Relaxed structures from a DFT study of perovskite SrTiO3 with 4 Ba for Sr in 8 formula units; one quasi-random cell, (001) film clamped to the lattice of SrRuO3

They can include metastable forms, forms that only their symmetry keeps from distorting, and reference structures, such as a clean host or a free molecule. Many lattices were held, and may come from another functional. Learned potentials proposed many of the starting structures, and made any amorphous part.

A crystal, started in the perovskite structure (4 Ba, 24 O, 4 Sr and 8 Ti atoms), loosely relaxed in PBEsol while clamped as a (001) film:
40
Lattice="7.8002 0 0 0 7.8002 0 0.01 0.0004 7.9418" pbc="T T T"
O 5.84 1.889 0.033
Ba 3.874 3.884 0
Ba 7.775 3.884 0.001
O 5.837 5.902 0.034
Sr 7.772 7.778 0.002
Ti 5.824 1.904 1.928
Ti 5.823 5.842 1.928
O 1.918 7.799 1.948
Ti 1.89 1.906 2.044
O 3.891 1.922 1.976
O 7.787 1.924 1.99
O 1.913 3.902 1.972
O 5.87 3.902 2.023
Ti 1.889 5.838 2.046
O 3.89 5.877 1.975
O 7.788 5.883 1.983
O 5.874 7.798 2.023
O 1.88 1.937 3.939
O 1.877 5.856 3.94
O 5.89 1.938 4.004
Ba 3.879 3.884 3.971
Sr 7.777 3.875 3.973
O 5.892 5.855 4.004
Ba 3.879 7.785 3.971
Sr 7.777 7.779 3.974
Ti 5.859 1.906 5.9
O 1.903 3.903 5.921
Ti 5.859 5.839 5.898
O 1.901 7.799 5.923
Ti 1.925 1.903 6.015
O 3.884 1.921 5.968
O 7.785 1.925 5.953
O 5.859 3.902 5.971
Ti 1.925 5.84 6.015
O 3.884 5.878 5.968
O 7.784 5.882 5.96
O 5.859 7.799 5.992
O 1.93 1.891 7.91
O 1.933 5.902 7.909
Sr 3.881 7.779 7.941

A crystal, started in the perovskite structure (BaSrTi2O6), relaxed in PBEsol while clamped as a (001) film:
{"group": "P4_2mc", "cell": {"a": 7.8, "c": 8.005}, "sites": [["Ba", "2b", 0.5, 0.5, 0.4976], ["Ba", "2c", 0, 0.5, 0.9982], ["O", "4d", 0, 0.2438, 0.7599], ["O", "4d", 0, 0.2493, 0.2585], ["O", "4e", 0.2461, 0.5, 0.7556], ["O", "4e", 0.2473, 0.5, 0.2569], ["O", "8f", 0.2419, 0.2494, 0.5095], ["Sr", "2a", 0, 0, 0.4919], ["Sr", "2c", 0, 0.5, 0.4903], ["Ti", "8f", 0.2472, 0.2483, 0.7406]]}

A crystal, started in the perovskite structure (BaSrTi2O6), relaxed in r2SCAN+rVV10 while clamped as a (001) film:
{"group": "P4_2mc", "cell": {"a": 7.819, "c": 8.019}, "sites": [["Ba", "2b", 0.5, 0.5, 0.498], ["Ba", "2c", 0, 0.5, 0.9986], ["O", "4d", 0, 0.244, 0.7587], ["O", "4d", 0, 0.2484, 0.2581], ["O", "4e", 0.2458, 0.5, 0.7545], ["O", "4e", 0.2468, 0.5, 0.2568], ["O", "8f", 0.2416, 0.249, 0.5097], ["Sr", "2a", 0, 0, 0.4935], ["Sr", "2c", 0, 0.5, 0.4922], ["Ti", "8f", 0.247, 0.2481, 0.7407]]}

A crystal, started in the perovskite structure (BaSrTi2O6), relaxed in LDA while clamped as a (001) film:
{"group": "P4_2mc", "cell": {"a": 7.728, "c": 7.896}, "sites": [["Ba", "2b", 0.5, 0.5, 0.4987], ["Ba", "2c", 0, 0.5, 0.9992], ["O", "4d", 0, 0.2434, 0.7582], ["O", "4d", 0, 0.2492, 0.2576], ["O", "4e", 0.2455, 0.5, 0.7544], ["O", "4e", 0.2474, 0.5, 0.2566], ["O", "8f", 0.2421, 0.2491, 0.5072], ["Sr", "2a", 0, 0, 0.4944], ["Sr", "2c", 0, 0.5, 0.4932], ["Ti", "8f", 0.2473, 0.2481, 0.743]]}
